Relaxed structures: amorphous C95Si5 at 2.985 g/cm³

A learned potential made each cell by melting and quenching, and DFT then relaxed it at 0 K.

A cell of the glass, at a fixed density (C95Si5), relaxed in r2SCAN+rVV10:
100
Lattice="8.9331 0 0 0 8.9331 0 0 0 8.9331" pbc="T T T"
C 8.2 4.933 0.026
C 0.458 0.991 0.066
C 3.42 0.233 0.285
C 3.569 6.684 0.258
C 5 8.8 0.276
C 0.885 2.308 0.518
Si 5.391 6.884 0.474
C 3.063 5.368 0.768
C 1.328 7.539 0.781
C 5.587 3.974 0.902
C 2.855 7.843 0.895
C 2.354 2.515 0.957
C 1.612 5.019 1.073
C 7.877 8.503 1.214
C 0.47 8.789 1.237
C 7.148 0.997 1.289
C 7.737 5.355 1.262
C 3.189 1.301 1.409
C 5.583 0.558 1.526
C 6.259 5.174 1.559
C 0.06 2.565 1.686
C 5.182 3.094 1.844
C 1.083 6.311 1.829
C 4.613 1.707 1.965
C 2.032 3.688 2.048
C 7.749 2.03 2.164
C 8.591 5.972 2.291
C 3.213 5.511 2.383
C 3.037 7.924 2.454
C 2.543 0.513 2.639
C 5.511 8.364 2.628
C 1.055 0.368 2.682
C 0.796 3.154 2.653
Si 7.222 7.987 2.85
C 2.226 6.661 2.874
C 3.026 4.317 3.045
C 6.128 4.826 3.02
C 5.504 3.625 3.118
C 4.382 7.668 3.109
C 4.393 1.685 3.451
C 7.633 2.507 3.461
C 7.907 6.398 3.549
C 8.828 3.272 3.727
C 3.181 1.224 3.8
C 0.504 0.458 3.968
C 6.785 5.561 4.114
C 5.231 2.63 4.202
C 4.447 6.701 4.213
C 8.112 8.778 4.289
C 1.984 6.452 4.37
C 3.261 4.396 4.573
C 6.747 2.227 4.662
C 8.843 4.076 4.8
C 5.735 6.425 4.84
C 8.435 7.224 4.817
C 3.31 5.913 4.895
C 2.527 1.522 5.017
C 1.216 1.102 5.126
C 7.188 0.751 5.238
C 7.539 4.661 5.228
C 0.864 6.584 5.162
C 4.376 3.348 5.264
C 2.375 3.917 5.736
C 6.869 3.366 5.774
C 3.12 2.594 5.94
C 0.903 4.131 5.871
C 6.097 6.974 6.149
Si 5.633 8.91 6.137
C 7.616 7.011 6.205
C 5.441 3.655 6.375
C 0.569 5.565 6.381
C 8.041 0.85 6.494
C 0.54 1.441 6.454
C 7.989 5.539 6.474
Si 3.486 8.338 6.664
C 0.384 3.029 6.89
Si 3.011 5.368 6.935
C 7.768 3.193 7.056
C 8.184 8.249 7.114
C 0.739 8.179 7.414
C 3.389 2.195 7.463
C 5.791 4.801 7.487
C 5.452 6.333 7.465
C 5.918 1.535 7.57
C 7.36 1.829 7.555
C 4.949 2.63 7.58
C 1.215 0.632 7.702
C 7.407 4.642 7.669
C 1.196 5.806 7.726
C 3.934 6.806 7.654
C 2.835 0.726 7.822
C 5.898 0.143 8.064
C 1.098 3.321 8.267
C 1.085 7.148 8.268
C 2.684 3.125 8.485
C 5.018 3.963 8.507
C 7.403 8.64 8.458
C 3.522 4.365 8.57
C 7.854 1.103 8.781
C 0.763 4.742 8.755

A cell of the glass, at a fixed density (C95Si5), relaxed in r2SCAN+rVV10:
100
Lattice="8.9331 0 0 0 8.9331 0 0 0 8.9331" pbc="T T T"
C 1.525 3.705 0.092
C 7.741 7.571 0.09
Si 3.933 2.713 0.2
C 0.217 7.867 0.206
C 7.756 6.138 0.509
C 0.241 4.243 0.612
C 5.206 7.885 0.764
Si 6.787 0.083 0.942
C 5.067 4.857 0.992
C 3.834 5.435 1.036
C 1.875 0.396 1.142
C 8.199 3.076 1.115
C 4.233 0.03 1.21
C 2.381 3.062 1.166
C 0.592 8.524 1.45
C 1.575 1.793 1.526
C 0.033 1.914 1.737
C 7.49 5.475 1.814
C 5.775 6.966 1.756
C 2.938 8.528 1.762
C 8.461 4.328 1.923
C 5.983 5.402 1.913
C 8.416 0.501 2.012
C 5.073 1.024 2.065
C 3.32 6.122 2.323
C 2.449 7.327 2.262
C 1.005 7.389 2.425
C 2.726 3.661 2.614
C 6.672 7.48 2.638
C 1.018 2.002 2.866
Si 4.188 2.494 3.002
C 7.563 6.366 3.038
C 0.275 4.219 3.185
C 1.461 3.285 3.344
C 2.95 5.05 3.31
C 5.418 0.502 3.366
C 5.555 5.037 3.352
C 8.82 0.112 3.528
C 4.247 5.789 3.513
C 0.009 6.727 3.478
C 6.346 8.486 3.541
C 0.988 0.889 3.778
C 5.547 3.541 3.775
C 0.6 5.421 4.023
C 6.661 5.7 4.145
C 3.314 1.479 4.318
C 2.157 0.573 4.409
C 1.972 5.085 4.51
C 8.445 7.902 4.47
C 4.498 0.559 4.555
C 8.656 4.343 4.572
C 6.533 3.265 4.698
C 1.792 3.471 4.794
C 4.462 6.764 4.755
C 3.881 8.121 4.783
C 6.865 8.123 4.849
C 7.305 4.63 4.985
C 2.518 8.256 5.039
C 6.021 6.74 5.081
C 7.217 1.999 5.238
C 2.938 2.612 5.247
C 0.405 3.344 5.47
C 8.539 2.056 5.56
C 1.693 7.296 5.575
C 6.635 0.472 5.79
C 5.215 0.838 5.78
C 2.255 5.862 5.794
C 0.266 7.707 5.782
C 3.791 5.934 5.854
C 7.39 5.307 6.394
C 6.027 6.03 6.441
C 3.524 2.584 6.452
C 4.755 5.293 6.538
Si 0.135 0.595 6.629
C 4.597 1.628 6.71
C 8.366 6.723 6.705
C 0.44 3.8 6.886
C 1.41 5.117 6.994
C 7.28 0.244 7.171
C 7.962 4.323 7.439
C 5.99 7.015 7.529
C 3.354 3.521 7.559
C 7.335 7.633 7.579
C 1.404 1.359 7.738
C 0.491 6.112 7.658
C 4.438 4.562 7.753
C 1.081 2.704 7.911
C 4.993 1.132 7.988
C 2.309 4.555 8.037
C 3.525 6.953 8.17
C 2.446 7.801 8.214
C 6.536 1.111 8.265
C 1.126 7.267 8.339
C 4.949 7.326 8.34
C 2.399 0.416 8.554
Si 6.999 3.026 8.552
C 8.531 5.23 8.586
C 3.385 5.489 8.551
C 5.375 3.942 8.825
C 3.901 0.805 8.873

A cell of the glass, at a fixed density (C95Si5), relaxed in r2SCAN+rVV10:
100
Lattice="8.9331 0 0 0 8.9331 0 0 0 8.9331" pbc="T T T"
C 2.891 6.936 0.043
C 4.453 0.034 0.171
C 0.077 2.657 0.156
Si 7.315 4.554 0.192
C 1.585 0.029 0.407
C 4.181 7.537 0.439
C 3.736 1.136 0.493
C 4.244 2.567 0.525
C 2.226 5.823 0.633
C 2.891 3.368 0.692
C 2.433 1.058 0.81
C 8.839 5.262 0.836
C 8.254 8.231 0.777
Si 6.861 0.611 0.985
C 6.779 2.428 1.2
C 2.957 4.773 1.227
C 0.493 8.864 1.211
C 6.348 6.729 1.27
C 0.597 2.519 1.419
C 2.051 2.323 1.541
C 5.313 2.89 1.514
C 6.333 5.225 1.594
C 4.994 7.265 1.804
C 7.817 7.314 1.933
C 8.456 5.925 1.983
C 5.217 4.335 2.087
C 3.952 5.059 2.106
C 0.246 0.413 2.627
C 7.432 2.506 2.646
C 5.148 8.53 2.561
C 8.876 2.049 2.682
C 7.309 5.196 2.688
C 6.479 0.214 2.76
C 3.925 0.246 2.931
C 2.696 2.405 2.927
C 4.118 6.279 2.919
C 5.175 2.352 2.976
C 3.896 1.633 3.11
C 2.73 8.363 3.141
C 7.858 8.475 3.124
C 6.384 1.584 3.317
C 7.19 3.853 3.392
C 2.922 7.023 3.397
C 5.556 3.775 3.486
C 1.374 8.804 3.545
C 2.349 3.418 3.801
C 7.158 6.063 3.89
Si 0.63 2.937 4.299
C 4.755 5.918 4.434
C 6.021 6.626 4.548
C 8.168 4.177 4.613
C 4.804 4.378 4.635
C 8.252 5.711 4.613
C 0.846 8.279 4.668
C 2.483 6.569 4.759
C 8.33 8.519 4.757
C 3.278 3.919 4.86
Si 6.465 1.556 5.105
C 8.119 0.974 5.347
C 2.656 5.202 5.522
C 3.742 6.359 5.518
C 6.219 7.527 5.516
C 1.594 7.44 5.654
C 3.75 2.848 5.921
C 7.469 4.138 5.94
C 7.658 7.694 5.856
C 3.69 1.331 5.976
C 5.161 3.638 6.008
C 8.296 6.304 5.962
C 5.093 0.786 6.214
C 6.584 3.032 6.159
C 2.545 0.71 6.391
Si 0.873 1.745 6.444
C 1.577 5.191 6.513
C 0.768 6.467 6.522
C 5.279 8.162 6.477
C 7.399 5.297 6.645
C 3.94 7.362 6.703
C 2.535 8.186 6.771
C 8.087 0.97 6.887
C 7.686 8.455 7.21
C 3.508 3.248 7.327
C 7.004 2.132 7.41
C 4.704 4.142 7.376
C 5.611 1.536 7.604
C 6.244 8.192 7.71
C 1.362 4.495 7.754
C 6.539 5.65 7.842
C 0.953 2.981 7.923
C 5.06 5.422 7.937
C 0.664 6.906 8.008
C 4.706 2.72 8.063
C 4.18 6.62 8.083
C 2.344 3.413 8.203
C 1.893 7.867 8.253
C 8.233 7.577 8.365
C 5.73 0.355 8.53
C 6.784 6.948 8.525
C 7.537 2.792 8.785
C 0.967 5.602 8.83
